Relaxed structures: Fm-3m TiN(100) on P63/mmc BN(0001)

3 cells of TiN(100) on 5 of BN(0001), with [001] along [1-100]; the film is strained by +2.4% and −1.5% in the plane and +0.1% along its normal. The learned potential PET-MAD placed the film on the substrate, for up to three pairs of terminations. DFT then relaxed up to 6 Å on each side of the interface, with the rest of the substrate held and the rest of the film rigid, and the same atoms of each slab alone.

The strained slab of Fm-3m TiN(100) alone (18 N and 18 Ti atoms), relaxed in r2SCAN+rVV10:
36
Lattice="0 4.3341 0 -6.2557 -2.1671 0 0 0 24" pbc="T T F"
N -2.097 -0.402 6.691
N -4.182 1.765 6.691
N -0.012 1.765 6.691
Ti -4.182 -0.403 6.859
Ti -2.097 1.764 6.859
Ti -0.012 3.931 6.859
N -4.182 -0.403 8.83
N -2.097 1.765 8.83
N -0.012 3.932 8.83
Ti -2.097 -0.402 8.875
Ti -4.182 1.764 8.875
Ti -0.012 1.765 8.875
Ti -4.182 -0.403 10.924
Ti -2.097 1.765 10.924
Ti -0.012 3.931 10.924
N -2.097 -0.402 10.976
N -4.182 1.764 10.976
N -0.012 1.764 10.976
N -4.181 -0.402 13.043
N -2.096 1.765 13.043
N -0.011 3.932 13.043
Ti -2.098 -0.401 13.072
Ti -4.183 1.766 13.072
Ti -0.012 1.766 13.072
Ti -4.183 -0.403 15.15
N -2.097 -0.403 15.17
N -4.182 1.764 15.17
Ti -2.098 1.764 15.15
N -0.011 1.764 15.17
Ti -0.013 3.931 15.15
Ti -2.096 -0.404 17.147
Ti -4.181 1.763 17.147
Ti -0.011 1.763 17.147
N -4.181 -0.401 17.326
N -2.095 1.766 17.326
N -0.01 3.933 17.326
